Relaxed structures from a DFT study of gaseous ZnF(OH); name: fluoro(hydroxo)zinc

They can include metastable forms and fragments. An ion may have rearranged or come apart. Learned potentials proposed many of the starting structures.

The neutral form of ZnF(OH) (1 F, 1 H, 1 O and 1 Zn atoms, singlet), relaxed in ωB97X-D3(BJ):
4
pbc="F F F"
Zn -0.072 -0.222 -0.534
F -0.665 -0.612 -2.127
O 0.606 0.098 1.062
H 0.132 0.736 1.599

The cation of ZnF(OH) (1 F, 1 H, 1 O and 1 Zn atoms, charge +1, doublet), relaxed in ωB97X-D3(BJ):
4
pbc="F F F"
Zn -0.379 0.156 -0.584
F -1.107 0.161 -2.129
O 0.426 0.177 1.182
H 1.061 -0.494 1.531

The anion of ZnF(OH) (1 F, 1 H, 1 O and 1 Zn atoms, charge -1, doublet), relaxed in ωB97X-D3(BJ):
4
pbc="F F F"
Zn -0.693 0.124 0.785
F -0.886 1.697 -0.261
O 0.605 -1.111 0.135
H 0.974 -0.711 -0.659
